Relaxed crystal structures

FeCoNi6 (Fm-3m), relaxed in r2SCAN:
{"group": "Fm-3m", "cell": {"a": 7.008}, "sites": [["Fe", "4a", 0, 0, 0], ["Co", "4b", 0.5, 0.5, 0.5], ["Ni", "24d", 0, 0.25, 0.25]]}
